Relaxed structures: I41/amd Sn(110) on Fm-3m Co2MnSi(211)

6 cells of Sn(110) on 2 of Co2MnSi(211), with [1-10] along [01-1]; the film is strained by +1.0% and −4.5% in the plane and +1.9% along its normal. The learned potential PET-MAD placed the film on the substrate, for up to three pairs of terminations. DFT then relaxed up to 6 Å on each side of the interface, with the rest of the substrate held and the rest of the film rigid, and the same atoms of each slab alone.

The interface (Co44Mn22Si22Sn36), relaxed in r2SCAN+rVV10:
124
Lattice="7.8814 0 0 0 9.6527 0 0 0 38.4" pbc="T T F"
Co 0 0.804 7.387
Co 3.941 0.804 7.387
Mn 0 3.218 7.387
Mn 3.941 3.218 7.387
Co 0 5.631 7.387
Co 3.941 5.631 7.387
Si 0 8.044 7.387
Si 3.941 8.044 7.387
Mn 1.97 0 8.525
Mn 5.911 0 8.525
Co 1.97 2.413 8.525
Co 5.911 2.413 8.525
Si 1.97 4.826 8.525
Si 5.911 4.826 8.525
Co 1.97 7.239 8.525
Co 5.911 7.239 8.525
Si 0 1.609 9.663
Si 3.941 1.609 9.663
Co 0 4.022 9.663
Co 3.941 4.022 9.663
Mn 0 6.435 9.663
Mn 3.941 6.435 9.663
Co 0 8.848 9.663
Co 3.941 8.848 9.663
Co 1.97 0.804 10.8
Co 5.911 0.804 10.8
Mn 1.97 3.218 10.8
Mn 5.911 3.218 10.8
Co 1.97 5.631 10.8
Co 5.911 5.631 10.8
Si 1.97 8.044 10.8
Si 5.911 8.044 10.8
Mn 0 0 11.938
Mn 3.941 0 11.938
Co 0 2.413 11.938
Co 3.941 2.413 11.938
Si 0 4.826 11.938
Si 3.941 4.826 11.938
Co 0 7.239 11.938
Co 3.941 7.239 11.938
Si 1.97 1.609 13.075
Si 5.911 1.609 13.075
Co 1.97 4.022 13.075
Co 5.911 4.022 13.075
Mn 1.97 6.435 13.075
Mn 5.911 6.435 13.075
Co 1.97 8.848 13.075
Co 5.911 8.848 13.075
Co 0.002 0.801 14.223
Co 3.94 0.799 14.223
Mn 3.944 3.203 14.199
Mn 7.878 3.204 14.197
Co 0.002 5.628 14.206
Co 3.939 5.628 14.208
Si 3.942 8.047 14.211
Si 7.881 8.049 14.207
Si 1.972 4.835 15.346
Si 5.91 4.827 15.332
Co 1.97 7.244 15.339
Co 5.911 7.239 15.326
Mn 1.971 0.009 15.359
Mn 5.912 0.015 15.374
Co 1.969 2.42 15.359
Co 5.912 2.42 15.38
Co 3.952 4.009 16.439
Co 7.875 4.006 16.433
Si 3.944 1.611 16.52
Si 7.879 1.607 16.525
Mn 0.01 6.439 16.474
Mn 3.931 6.446 16.484
Co 0.001 8.849 16.523
Co 3.941 8.857 16.531
Si 5.911 8.019 17.541
Co 1.974 0.801 17.637
Mn 1.973 3.244 17.628
Co 5.908 5.662 17.6
Si 1.97 8.046 17.565
Co 5.907 0.79 17.69
Mn 5.915 3.225 17.739
Co 1.974 5.684 17.707
Si 7.855 4.795 18.543
Si 3.97 4.784 18.557
Co 3.856 2.442 18.785
Co 0.088 2.457 18.789
Co 4.033 7.136 18.803
Co 7.78 7.127 18.78
Mn 0.025 9.583 18.846
Mn 3.917 9.574 18.884
Sn 5.898 1.939 20.236
Sn 1.981 1.187 20.293
Sn 1.951 7.463 20.334
Sn 1.966 4.101 20.364
Sn 5.917 5.576 20.364
Sn 5.912 8.483 20.431
Sn 3.936 0.242 22.625
Sn 7.861 1.814 22.6
Sn 4.03 3.428 22.637
Sn 0.015 5.006 22.683
Sn 3.874 6.715 22.694
Sn 0.039 8.257 22.712
Sn 6.071 0.456 24.733
Sn 2.146 2.087 24.712
Sn 6.082 3.671 24.748
Sn 2.147 5.269 24.728
Sn 6.067 6.884 24.728
Sn 2.152 8.531 24.761
Sn 0.285 0.069 26.776
Sn 4.226 1.678 26.776
Sn 0.285 3.286 26.776
Sn 4.226 4.895 26.776
Sn 0.285 6.504 26.776
Sn 4.226 8.113 26.776
Sn 2.264 0.854 28.921
Sn 6.204 2.462 28.921
Sn 2.264 4.071 28.921
Sn 6.204 5.68 28.921
Sn 2.264 7.289 28.921
Sn 6.204 8.898 28.921
Sn 4.241 0.071 30.976
Sn 0.301 1.68 30.976
Sn 4.241 3.289 30.976
Sn 0.301 4.897 30.976
Sn 4.241 6.506 30.976
Sn 0.301 8.115 30.976

The strained slab of I41/amd Sn(110) alone (Sn36), relaxed in r2SCAN+rVV10:
36
Lattice="7.8814 0 0 0 9.6527 0 0 0 24" pbc="T T F"
Sn 2.807 1.606 6.804
Sn 6.748 3.215 6.804
Sn 2.807 4.824 6.804
Sn 6.748 6.433 6.804
Sn 2.806 8.041 6.804
Sn 6.747 9.65 6.804
Sn 4.598 0.02 8.806
Sn 0.657 1.629 8.805
Sn 4.598 3.238 8.805
Sn 0.658 4.847 8.805
Sn 4.598 6.455 8.806
Sn 0.657 8.064 8.806
Sn 6.433 1.523 10.975
Sn 2.492 3.132 10.975
Sn 6.433 4.741 10.975
Sn 2.492 6.349 10.975
Sn 6.433 7.958 10.976
Sn 2.492 9.567 10.976
Sn 0.355 0.135 13.014
Sn 4.296 1.744 13.014
Sn 0.355 3.353 13.014
Sn 4.296 4.962 13.014
Sn 0.355 6.571 13.014
Sn 4.296 8.179 13.014
Sn 2.334 0.92 15.158
Sn 6.274 2.529 15.158
Sn 2.334 4.138 15.158
Sn 6.274 5.747 15.158
Sn 2.334 7.355 15.158
Sn 6.274 8.964 15.158
Sn 4.311 0.138 17.214
Sn 0.371 1.746 17.214
Sn 4.311 3.355 17.214
Sn 0.371 4.964 17.214
Sn 4.311 6.573 17.214
Sn 0.371 8.181 17.214
